Relaxed structures: P-3m1 Nd2O2Se(0001) on C2/c ZnSiO3(110)

5 cells of Nd2O2Se(0001) on 2 of ZnSiO3(110), with [1-100] along [1-10]; the film is strained by +3.4% and −4.8% in the plane and +0.9% along its normal. The learned potential PET-MAD placed the film on the substrate, for up to three pairs of terminations. DFT then relaxed up to 6 Å on each side of the interface, with the rest of the substrate held and the rest of the film rigid, and the same atoms of each slab alone.

The interface (30 Nd, 102 O, 15 Se, 24 Si and 24 Zn atoms), relaxed in r2SCAN+rVV10:
195
Lattice="-1.743 6.426 0 -10.5673 0 0 0 0 53.76" pbc="T T F"
O -10.232 5.266 6.922
O -4.948 5.266 6.922
O -10.155 2.439 7.425
O -4.872 2.439 7.425
Zn -9.141 0.516 7.565
Zn -3.858 0.516 7.565
Si -10.137 4.017 7.896
Si -4.854 4.017 7.896
O -7.288 6.35 8.345
O -2.005 6.35 8.345
Zn -6.276 1.723 8.595
Zn -0.992 1.723 8.595
O -11.509 3.978 8.898
O -6.226 3.978 8.898
O -8.855 4.188 8.915
O -3.572 4.188 8.915
O -8.033 1.088 9.128
O -2.749 1.088 9.128
Si -7.483 5.01 9.208
Si -2.2 5.01 9.208
Si -8.48 1.399 10.649
Si -3.196 1.399 10.649
O -10.013 2.017 10.627
O -4.729 2.017 10.627
O -7.592 5.383 10.782
O -2.309 5.383 10.782
O -7.352 2.472 11.167
O -2.068 2.472 11.167
Zn -9.195 4.825 11.619
Zn -3.911 4.825 11.619
O -8.458 0.181 11.731
O -3.175 0.181 11.731
Si -11.121 2.445 11.779
Si -5.838 2.445 11.779
O -10.752 3.924 12.284
O -5.468 3.924 12.284
Zn -11.833 5.697 12.493
Zn -6.55 5.697 12.493
O -5.782 1.278 12.911
O -0.499 1.278 12.911
O -8.216 5.031 13.41
O -2.933 5.031 13.41
Zn -7.449 0.612 13.828
Zn -2.165 0.612 13.828
O -8.53 2.385 14.037
O -3.247 2.385 14.037
O -10.858 6.125 14.498
O -5.574 6.125 14.498
Si -8.222 3.879 14.564
Si -2.938 3.879 14.564
Zn -10.09 1.469 14.681
Zn -4.807 1.469 14.681
O -6.755 3.898 15.279
O -1.471 3.898 15.279
O -6.367 0.829 15.6
O -1.083 0.829 15.6
O -9.397 4.26 15.639
O -4.113 4.26 15.639
Si -10.864 4.975 15.656
Si -5.58 4.975 15.656
Si -6.676 1.363 17.091
Si -1.392 1.363 17.091
O -8.142 2.078 17.108
O -2.859 2.078 17.108
O -11.172 5.509 17.147
O -5.889 5.509 17.147
O -10.784 2.44 17.468
O -5.501 2.44 17.468
Zn -7.449 4.87 18.066
Zn -2.165 4.87 18.066
O -6.681 0.214 18.249
O -1.398 0.214 18.249
Si -9.317 2.46 18.183
Si -4.034 2.46 18.183
O -9.009 3.953 18.71
O -3.725 3.953 18.71
Zn -10.09 5.726 18.919
Zn -4.807 5.726 18.919
O -9.323 1.307 19.337
O -4.039 1.307 19.337
O -11.757 5.06 19.835
O -6.473 5.06 19.835
Zn -5.706 0.641 20.254
Zn -0.422 0.641 20.254
O -6.756 2.419 20.456
O -1.538 2.411 20.451
O -9.098 6.133 20.843
Si -6.459 3.911 20.992
Si -1.201 3.897 20.986
Zn -8.309 1.517 21.05
Zn -3.085 1.505 21.138
O -3.83 6.184 21.066
O -10.263 3.869 21.618
O -4.987 3.911 21.686
O -9.804 0.815 21.947
O -7.657 4.282 22.041
Si -9.13 4.979 21.988
O -4.683 0.972 22.079
O -2.346 4.295 22.093
Si -3.834 4.967 22.158
O -0.958 2.006 23.431
O -9.521 5.566 23.432
Si -10.063 1.283 23.46
Si -4.85 1.535 23.584
O -4.175 5.334 23.709
O -6.24 2.391 23.779
O -8.885 2.33 23.906
O -3.535 2.42 23.917
O -10.058 0.126 24.582
Si -2.066 2.244 24.608
O -4.957 0.397 24.741
Si -7.542 2.731 24.726
Zn -10.773 4.822 24.752
Zn -5.724 5.088 24.884
Zn -8.469 6.195 24.932
O -7.583 4.308 25.03
O -1.718 3.724 25.225
Zn -2.865 5.661 25.153
O -1.958 1.017 25.632
O -7.379 2.007 26.178
O -9.756 5.698 26.256
O -5.574 4.603 26.758
O -10.066 2.919 27.018
O -2.335 5.633 27.073
Nd -9.448 0.785 27.352
O -3.409 2.084 27.375
Nd -8.407 4.349 27.475
Nd -5.454 2.515 27.732
Nd -1.647 3.515 27.706
Nd -4.446 6.37 27.755
Se -5.119 0.005 29.522
Se -10.532 5.222 29.605
Se -1.005 1.379 29.72
Se -7.79 2.542 29.66
Se -3.908 4.038 29.767
Nd -7.206 0.481 31.706
Nd -3.318 1.79 31.707
Nd -10.008 3.069 31.704
Nd -6.137 4.355 31.706
Nd -2.245 5.64 31.712
O -9.452 0.873 32.317
O -5.574 2.158 32.317
O -1.695 3.443 32.317
O -8.384 4.728 32.317
O -4.506 6.013 32.317
O -7.182 0.54 34.084
O -3.304 1.825 34.084
O -9.993 3.111 34.084
O -6.115 4.396 34.084
O -2.236 5.681 34.084
Nd -9.435 0.916 34.698
Nd -5.557 2.201 34.698
Nd -1.679 3.486 34.698
Nd -8.368 4.772 34.698
Nd -4.489 6.057 34.698
Se -4.973 0.062 36.742
Se -1.094 1.347 36.742
Se -7.783 2.632 36.742
Se -3.905 3.917 36.742
Se -10.594 5.203 36.742
Nd -7.198 0.497 38.79
Nd -3.32 1.783 38.79
Nd -10.009 3.068 38.79
Nd -6.13 4.353 38.79
Nd -2.252 5.638 38.79
O -9.452 0.873 39.402
O -5.574 2.158 39.402
O -1.695 3.443 39.402
O -8.384 4.728 39.402
O -4.506 6.013 39.402
O -7.182 0.54 41.169
O -3.304 1.825 41.169
O -9.993 3.111 41.169
O -6.115 4.396 41.169
O -2.236 5.681 41.169
Nd -9.435 0.916 41.783
Nd -5.557 2.201 41.783
Nd -1.679 3.486 41.783
Nd -8.368 4.772 41.783
Nd -4.489 6.057 41.783
Se -4.985 0.036 43.898
Se -1.107 1.321 43.898
Se -7.796 2.607 43.898
Se -3.917 3.892 43.898
Se -10.606 5.177 43.898
Nd -7.225 0.45 46.011
Nd -3.347 1.735 46.011
Nd -10.036 3.02 46.011
Nd -6.157 4.305 46.011
Nd -2.279 5.591 46.011
O -9.461 0.85 46.6
O -5.582 2.136 46.6
O -1.704 3.421 46.6
O -8.393 4.706 46.6
O -4.515 5.991 46.6

The strained slab of P-3m1 Nd2O2Se(0001) alone (30 Nd, 30 O and 15 Se atoms), relaxed in r2SCAN+rVV10:
75
Lattice="-1.743 6.426 0 -10.5673 0 0 0 0 33.6" pbc="T T F"
O -7.232 0.48 7.114
O -3.353 1.765 7.114
O -10.042 3.051 7.114
O -6.164 4.336 7.114
O -2.285 5.621 7.114
Nd -9.464 0.886 7.704
Nd -5.586 2.171 7.704
Nd -1.707 3.457 7.704
Nd -8.396 4.742 7.704
Nd -4.518 6.027 7.704
Se -5.013 0.012 9.746
Se -1.135 1.298 9.747
Se -7.824 2.583 9.746
Se -3.946 3.868 9.747
Se -10.635 5.153 9.746
Nd -7.247 0.426 11.785
Nd -3.369 1.711 11.785
Nd -10.058 2.996 11.785
Nd -6.18 4.282 11.785
Nd -2.302 5.567 11.785
O -9.498 0.804 12.399
O -5.62 2.089 12.399
O -1.741 3.374 12.399
O -8.43 4.659 12.399
O -4.552 5.944 12.399
O -7.229 0.471 14.166
O -3.35 1.756 14.166
O -10.039 3.042 14.166
O -6.161 4.327 14.166
O -2.283 5.612 14.166
Nd -9.482 0.847 14.78
Nd -5.603 2.132 14.78
Nd -1.725 3.417 14.78
Nd -8.414 4.703 14.78
Nd -4.535 5.988 14.78
Se -1.14 1.278 16.824
Se -7.83 2.563 16.824
Se -3.951 3.848 16.824
Se -10.64 5.134 16.824
Se -6.762 6.419 16.824
Nd -7.244 0.428 18.872
Nd -3.366 1.714 18.872
Nd -10.055 2.999 18.872
Nd -6.177 4.284 18.872
Nd -2.298 5.569 18.872
O -9.498 0.804 19.484
O -5.62 2.089 19.484
O -1.741 3.374 19.484
O -8.43 4.659 19.484
O -4.552 5.944 19.484
O -7.229 0.471 21.252
O -3.35 1.756 21.252
O -10.039 3.042 21.252
O -6.161 4.327 21.252
O -2.283 5.612 21.252
Nd -9.482 0.847 21.865
Nd -5.603 2.132 21.865
Nd -1.725 3.417 21.865
Nd -8.414 4.703 21.865
Nd -4.535 5.988 21.865
Se -1.153 1.252 23.98
Se -7.842 2.538 23.98
Se -3.963 3.823 23.98
Se -10.652 5.108 23.98
Se -6.774 6.393 23.98
Nd -7.271 0.381 26.094
Nd -3.393 1.666 26.094
Nd -10.082 2.951 26.094
Nd -6.203 4.237 26.094
Nd -2.325 5.522 26.094
O -9.507 0.781 26.682
O -5.628 2.067 26.682
O -1.75 3.352 26.682
O -8.439 4.637 26.682
O -4.561 5.922 26.682
